Relaxed structures: R-3m Sr3V2O8(01-12) on Cmc21 Y3GaO6(110)

1 cell of Sr3V2O8(01-12) on 1 of Y3GaO6(110), with [2-1-10] along [001]; the film is strained by −3.3% and −5.0% in the plane and +4.8% along its normal. The learned potential PET-MAD placed the film on the substrate, for up to three pairs of terminations. DFT then relaxed up to 6 Å on each side of the interface, with the rest of the substrate held and the rest of the film rigid, and the same atoms of each slab alone.

The interface (6 Ga, 76 O, 15 Sr, 10 V and 18 Y atoms), relaxed in r2SCAN+rVV10:
125
Lattice="5.3959 0 0 0 7.0733 0 0 0 57.6" pbc="T T F"
O 1.513 6.769 6.961
O 1.373 2.819 7.204
Y 2.256 4.748 7.242
Ga 2.205 1.254 7.693
O 3.992 1.378 8.023
O 3.93 4.736 8.506
Y 5.176 6.663 8.618
O 1.176 4.93 9.064
Y 5.353 3.001 9.151
O 1.268 1.089 9.382
O 3.994 6.801 10.515
Y 2.69 4.803 10.679
O 3.917 2.923 10.888
O 1.214 3.186 11.187
Y 2.436 1.34 11.289
O 1.395 6.394 11.903
Ga 4.977 6.576 12.065
O 4.008 5.096 12.669
Y 5.145 3.146 12.793
O 4.201 0.837 13.129
O 1.503 1.512 13.668
Y 2.447 6.276 14.004
O 1.31 4.327 14.128
Ga 2.279 2.847 14.732
O 4.099 3.04 14.886
Y 5.145 1.023 15.455
O 3.918 6.235 15.624
O 1.22 6.527 15.856
Y 0 4.613 16.14
O 1.31 2.587 16.309
O 4.008 1.337 17.383
Y 2.698 6.385 17.553
O 3.918 4.471 17.836
O 1.22 4.762 18.069
Y 2.447 2.901 18.237
O 1.402 0.884 18.807
Ga 4.977 1.077 18.961
O 4.008 6.67 19.565
Y 5.145 4.721 19.689
O 4.201 2.412 20.025
O 1.503 3.087 20.563
Y 2.447 0.778 20.9
O 1.31 5.902 21.023
Ga 2.285 4.426 21.586
O 4.095 4.602 21.805
Y 5.151 2.584 22.405
O 3.925 0.739 22.506
O 1.238 1.002 22.806
Y 0.012 6.193 23.04
O 1.307 4.18 23.15
O 4.089 2.806 24.369
Y 2.713 0.904 24.51
O 3.902 6.067 24.638
Y 2.53 4.372 24.992
O 1.231 6.261 25.177
O 1.413 2.535 25.747
Ga 5.001 2.673 26.111
O 4.033 1.093 26.527
Y 5 6.209 26.561
O 3.983 4.186 26.745
Sr 2.686 2.285 28.208
O 0.231 2.738 28.183
O 0.542 5.541 28.528
V 5.365 4.046 29.227
O 3.748 3.974 29.817
O 3.875 0.879 29.997
O 1.321 1.045 30.116
Sr 2.395 5.931 30.424
O 1.001 3.835 30.549
V 5.275 0.771 30.957
O 5.385 6.296 31.636
Sr 2.626 2.406 31.815
O 5.165 1.907 32.246
O 2.683 4.765 32.619
Sr 5.336 4.293 32.949
O 2.592 0.408 33.145
V 2.635 5.959 33.86
O 1.252 2.926 34.591
O 4.016 2.927 34.59
Sr 5.334 0.808 34.699
O 1.252 5.765 34.828
O 4.018 5.766 34.829
V 2.635 2.736 35.561
O 2.635 1.209 36.251
Sr 5.333 4.401 36.493
O 2.633 3.878 36.845
O 5.333 6.809 37.134
Sr 2.635 6.282 37.492
O 5.331 2.406 37.748
V 5.333 0.872 38.423
O 1.319 4.913 39.153
O 3.95 4.912 39.154
Sr 2.636 2.795 39.262
O 1.32 0.678 39.392
O 3.95 0.677 39.391
V 5.332 4.722 40.124
O 5.333 3.196 40.814
Sr 2.635 6.387 41.056
O 5.331 5.864 41.408
O 2.635 1.722 41.697
Sr 5.333 1.195 42.055
O 2.633 4.392 42.31
V 2.635 2.858 42.986
O 1.252 6.898 43.717
O 4.016 6.899 43.716
Sr 5.334 4.78 43.825
O 1.252 2.663 43.954
O 4.018 2.664 43.955
V 2.635 6.708 44.687
O 2.687 5.171 45.36
Sr 5.329 1.298 45.613
O 2.588 0.815 45.945
O 0.098 3.696 46.272
Sr 2.682 3.179 46.658
O 5.3 6.366 46.893
V 0.017 4.823 47.567
O 4.252 1.822 48.075
Sr 2.909 6.769 48.191
O 3.984 4.547 48.427
O 1.437 4.665 48.492
O 1.565 1.577 48.94
V 5.278 1.479 49.425
O 4.753 7.048 49.92
Sr 2.682 3.331 50.129
O 5.005 2.647 50.632

The strained slab of R-3m Sr3V2O8(01-12) alone (40 O, 15 Sr and 10 V atoms), relaxed in r2SCAN+rVV10:
65
Lattice="5.3959 0 0 0 7.0733 0 0 0 35.84" pbc="T T F"
O 0.29 2.95 6.569
Sr 2.585 2.247 7.055
O 0.516 5.618 7.292
V 5.393 4.108 7.78
O 3.702 4.001 8.247
O 3.838 0.913 8.692
O 1.297 1.037 8.777
Sr 2.374 5.886 9.026
O 1.011 3.767 9.139
V 5.255 0.763 9.627
O 5.362 6.299 10.32
Sr 2.592 2.393 10.531
O 5.167 1.894 10.918
O 2.691 4.756 11.253
Sr 5.342 4.28 11.586
O 2.59 0.401 11.833
V 2.64 5.938 12.511
O 1.257 2.905 13.242
O 4.022 2.906 13.241
Sr 5.339 0.788 13.35
O 1.257 5.744 13.479
O 4.023 5.745 13.48
V 2.64 2.715 14.212
O 2.64 1.189 14.902
Sr 5.338 4.38 15.144
O 2.639 3.857 15.496
O 5.338 6.788 15.785
Sr 2.641 6.261 16.143
O 5.337 2.385 16.398
V 5.338 0.851 17.074
O 1.324 4.892 17.804
O 3.955 4.891 17.805
Sr 2.641 2.774 17.913
O 1.325 0.657 18.043
O 3.955 0.656 18.042
V 5.338 4.701 18.775
O 5.338 3.175 19.465
Sr 2.64 6.366 19.707
O 5.337 5.843 20.059
O 2.64 1.701 20.348
Sr 5.338 1.174 20.706
O 2.639 4.371 20.961
V 2.64 2.837 21.637
O 1.257 6.877 22.367
O 4.022 6.878 22.367
Sr 5.339 4.76 22.476
O 1.257 2.642 22.605
O 4.023 2.643 22.606
V 2.64 6.687 23.338
O 2.692 5.15 24.011
Sr 5.334 1.277 24.263
O 2.593 0.794 24.596
O 0.103 3.675 24.923
Sr 2.687 3.158 25.309
O 5.305 6.346 25.544
V 0.022 4.802 26.217
O 4.257 1.801 26.726
Sr 2.914 6.748 26.841
O 3.989 4.526 27.078
O 1.442 4.644 27.143
O 1.57 1.556 27.591
V 5.283 1.459 28.076
O 4.758 7.028 28.571
Sr 2.687 3.31 28.779
O 5.01 2.626 29.282
